Relaxed structures: Ba3Sc4O9

In Ba3Sc4O9, a fraction x of the Ba atoms was replaced by Sr. Every composition used one cell of 16 atoms with 3 of these sites, and the atoms and the lattice relaxed.

Ba3Sc4O9 (R-3m), relaxed in TM (VASP):
{"group": "R-3m", "cell": {"a": 5.799, "c": 23.893}, "sites": [["Ba", "3a", 0, 0, 0], ["Ba", "6c", 0, 0, 0.4211], ["O", "9e", 0, 0.5, 0], ["O", "18h", 0.0097, 0.5048, 0.4433], ["Sc", "6c", 0, 0, 0.158], ["Sc", "6c", 0, 0, 0.2821]]}

Ba3Sc4O9 (R-3m), relaxed in LDA (SIESTA):
{"group": "R-3m", "cell": {"a": 5.693, "c": 23.492}, "sites": [["Ba", "3a", 0, 0, 0], ["Ba", "6c", 0, 0, 0.4217], ["O", "9e", 0, 0.5, 0], ["O", "18h", 0.0098, 0.5049, 0.4433], ["Sc", "6c", 0, 0, 0.1581], ["Sc", "6c", 0, 0, 0.2822]]}

Ba2SrSc4O9 (R-3m), unstable to distortion according to a learned potential, relaxed in PBEsol (our DFT code):
{"group": "R-3m", "cell": {"a": 5.712, "c": 23.643}, "sites": [["Ba", "6c", 0, 0, 0.4209], ["O", "9e", 0, 0.5, 0], ["O", "18h", 0.0089, 0.5045, 0.4432], ["Sc", "6c", 0, 0, 0.1579], ["Sc", "6c", 0, 0, 0.2821], ["Sr", "3a", 0, 0, 0]]}

Ba2SrSc4O9 (R-3m), unstable to distortion according to a learned potential, relaxed in r2SCAN (our DFT code):
{"group": "R-3m", "cell": {"a": 5.752, "c": 23.757}, "sites": [["Ba", "6c", 0, 0, 0.4212], ["O", "9e", 0, 0.5, 0], ["O", "18h", 0.0092, 0.5046, 0.4432], ["Sc", "6c", 0, 0, 0.1577], ["Sc", "6c", 0, 0, 0.2823], ["Sr", "3a", 0, 0, 0]]}

Ba2SrSc4O9 (R-3m), unstable to distortion according to a learned potential, relaxed in TM (VASP):
{"group": "R-3m", "cell": {"a": 5.766, "c": 23.838}, "sites": [["Ba", "6c", 0, 0, 0.4213], ["O", "9e", 0, 0.5, 0], ["O", "18h", 0.0085, 0.5043, 0.443], ["Sc", "6c", 0, 0, 0.1581], ["Sc", "6c", 0, 0, 0.2824], ["Sr", "3a", 0, 0, 0]]}

Ba2SrSc4O9 (R-3m), unstable to distortion according to a learned potential, relaxed in LDA (SIESTA):
{"group": "R-3m", "cell": {"a": 5.655, "c": 23.444}, "sites": [["Ba", "6c", 0, 0, 0.4218], ["O", "9e", 0, 0.5, 0], ["O", "18h", 0.0086, 0.5043, 0.443], ["Sc", "6c", 0, 0, 0.1581], ["Sc", "6c", 0, 0, 0.2823], ["Sr", "3a", 0, 0, 0]]}

BaSr2Sc4O9 (R-3m), unstable to distortion according to a learned potential, relaxed in PBEsol (our DFT code):
{"group": "R-3m", "cell": {"a": 5.687, "c": 23.62}, "sites": [["Ba", "3a", 0, 0, 0], ["O", "9e", 0, 0.5, 0], ["O", "18h", 0.0089, 0.5044, 0.443], ["Sc", "6c", 0, 0, 0.1579], ["Sc", "6c", 0, 0, 0.2811], ["Sr", "6c", 0, 0, 0.4146]]}

BaSr2Sc4O9 (R-3m), unstable to distortion according to a learned potential, relaxed in r2SCAN (our DFT code):
{"group": "R-3m", "cell": {"a": 5.723, "c": 23.737}, "sites": [["Ba", "3a", 0, 0, 0], ["O", "9e", 0, 0.5, 0], ["O", "18h", 0.0093, 0.5046, 0.4431], ["Sc", "6c", 0, 0, 0.1578], ["Sc", "6c", 0, 0, 0.2812], ["Sr", "6c", 0, 0, 0.4148]]}

BaSr2Sc4O9 (R-3m), unstable to distortion according to a learned potential, relaxed in TM (VASP):
{"group": "R-3m", "cell": {"a": 5.737, "c": 23.834}, "sites": [["Ba", "3a", 0, 0, 0], ["O", "9e", 0, 0.5, 0], ["O", "18h", 0.0085, 0.5042, 0.4429], ["Sc", "6c", 0, 0, 0.1582], ["Sc", "6c", 0, 0, 0.2816], ["Sr", "6c", 0, 0, 0.4155]]}

Sr3Sc4O9 (R-3m), unstable to distortion according to a learned potential, relaxed in PBEsol (our DFT code):
{"group": "R-3m", "cell": {"a": 5.647, "c": 23.58}, "sites": [["O", "9e", 0, 0.5, 0], ["O", "18h", 0.0076, 0.5038, 0.4427], ["Sc", "6c", 0, 0, 0.1581], ["Sc", "6c", 0, 0, 0.2813], ["Sr", "3a", 0, 0, 0], ["Sr", "6c", 0, 0, 0.4148]]}

Sr3Sc4O9 (R-3m), unstable to distortion according to a learned potential, relaxed in r2SCAN (our DFT code):
{"group": "R-3m", "cell": {"a": 5.679, "c": 23.683}, "sites": [["O", "9e", 0, 0.5, 0], ["O", "18h", 0.0079, 0.5039, 0.4428], ["Sc", "6c", 0, 0, 0.1579], ["Sc", "6c", 0, 0, 0.2815], ["Sr", "3a", 0, 0, 0], ["Sr", "6c", 0, 0, 0.415]]}

Sr3Sc4O9 (R-3m), unstable to distortion according to a learned potential, relaxed in TM (VASP):
{"group": "R-3m", "cell": {"a": 5.698, "c": 23.783}, "sites": [["O", "9e", 0, 0.5, 0], ["O", "18h", 0.0072, 0.5036, 0.4426], ["Sc", "6c", 0, 0, 0.1582], ["Sc", "6c", 0, 0, 0.2818], ["Sr", "3a", 0, 0, 0], ["Sr", "6c", 0, 0, 0.4157]]}

Sr3Sc4O9 (R-3m), unstable to distortion according to a learned potential, relaxed in LDA (SIESTA):
{"group": "R-3m", "cell": {"a": 5.578, "c": 23.382}, "sites": [["O", "9e", 0, 0.5, 0], ["O", "18h", 0.007, 0.5035, 0.4425], ["Sc", "6c", 0, 0, 0.1584], ["Sc", "6c", 0, 0, 0.2816], ["Sr", "3a", 0, 0, 0], ["Sr", "6c", 0, 0, 0.4158]]}
